Relaxed structures from a DFT study of the reaction OH* + H* → O* + H2(g) (elimination from an adsorbed fragment; the group's H leaves with the other site's H) at two neighbouring top atoms (Ga-OH and Ga-H) on otherwise H-covered GaN(0001)

They can include metastable forms and reference structures, such as a clean host or a free molecule. Learned potentials proposed many of the starting structures, and made any amorphous part.

A slab (B3F9Ga48H16N48O), relaxed in r2SCAN+rVV10 with the first 45 atoms held:
125
Lattice="11.0051 0 0 -5.5026 9.5307 0 0 0 25" pbc="T T F"
F 3.091 1.156 6
F 8.459 2.099 6
F -0.544 3.099 6
F -2.412 4.332 6
F 2.956 5.276 6
F 4.958 6.276 6
F 3.091 7.509 6
F -2.546 8.453 6
F -0.544 9.453 6
B 3.668 0 6.457
B -1.834 3.177 6.457
B 3.668 6.354 6.457
H 9.171 0 6.987
H 0.917 1.588 6.987
H 6.42 1.588 6.987
H 3.668 3.177 6.987
H 0.917 4.765 6.987
H 6.42 4.765 6.987
H -1.834 6.354 6.987
H -4.585 7.942 6.987
H 0.917 7.942 6.987
N 3.668 0 7.997
N 9.171 0 7.997
N 0.917 1.588 7.997
N 6.42 1.588 7.997
N -1.834 3.177 7.997
N 3.668 3.177 7.997
N 0.917 4.765 7.997
N 6.42 4.765 7.997
N -1.834 6.354 7.997
N 3.668 6.354 7.997
N -4.585 7.942 7.997
N 0.917 7.942 7.997
Ga 1.834 0 8.635
Ga 7.337 0 8.635
Ga -0.917 1.588 8.635
Ga 4.586 1.588 8.635
Ga 1.834 3.177 8.635
Ga 7.337 3.177 8.635
Ga -0.917 4.765 8.635
Ga 4.585 4.765 8.635
Ga -3.668 6.354 8.635
Ga 1.834 6.354 8.635
Ga -0.917 7.942 8.635
Ga 4.585 7.942 8.635
N 4.595 1.593 10.572
N 10.084 1.585 10.579
N 1.832 3.181 10.565
N 7.339 3.183 10.584
N -0.926 4.774 10.583
N 4.591 4.767 10.579
N 7.34 6.346 10.569
N 1.831 6.365 10.583
N -0.911 7.932 10.572
N 4.579 7.944 10.584
N -3.677 9.524 10.572
N 1.84 9.524 10.569
Ga 9.173 0.001 11.241
Ga 0.912 1.584 11.209
Ga 6.435 1.587 11.216
Ga -1.829 3.177 11.238
Ga 3.675 3.18 11.209
Ga 0.908 4.78 11.206
Ga 6.418 4.764 11.241
Ga 3.666 6.349 11.238
Ga -1.836 6.365 11.248
Ga 0.908 7.949 11.248
Ga 6.413 7.928 11.216
Ga -1.83 9.523 11.199
N 0.922 1.586 13.14
N 6.454 1.58 13.14
N 3.668 3.172 13.14
N 0.901 4.793 13.133
N 6.41 7.908 13.14
N -1.831 9.525 13.133
N 9.182 0.004 13.19
N -1.817 3.173 13.216
N 6.411 4.758 13.19
N 3.663 6.337 13.217
N -1.843 6.382 13.193
N 0.898 7.964 13.193
Ga 4.616 1.577 13.743
Ga 1.819 3.204 13.744
Ga -3.673 9.499 13.743
Ga -0.875 1.563 13.841
Ga 7.32 3.167 13.82
Ga 4.587 4.716 13.841
Ga -0.909 4.811 13.814
Ga 1.791 6.37 13.814
Ga 4.603 7.952 13.82
Ga 7.346 0.003 13.869
Ga 7.33 6.347 13.869
Ga -0.935 7.973 13.896
N 4.682 1.592 15.64
N 1.788 3.258 15.639
N -3.719 9.449 15.64
N 7.375 0.007 15.783
N 7.354 3.173 15.779
N -0.915 4.825 15.774
N 7.311 6.325 15.783
N 1.782 6.382 15.775
N 4.58 7.925 15.779
N -0.817 1.578 15.875
N 4.545 4.674 15.875
N -0.964 8.024 15.865
Ga -1.794 3.191 16.072
Ga 3.636 6.326 16.072
Ga 3.576 0.161 16.334
Ga 1.131 1.584 16.34
Ga 3.565 2.989 16.34
Ga 6.444 1.57 16.491
Ga 0.911 4.776 16.492
Ga -1.877 6.4 16.548
Ga 6.423 7.913 16.491
Ga 0.899 8.003 16.548
Ga 6.437 4.755 16.554
Ga 3.669 9.51 16.554
O 2.753 1.586 17.484
H 6.333 1.609 18.038
H 0.973 4.668 18.041
H -4.559 8.028 18.038
H 6.425 4.716 18.104
H -1.861 6.321 18.096
H 0.959 7.95 18.096
H 3.709 9.501 18.104
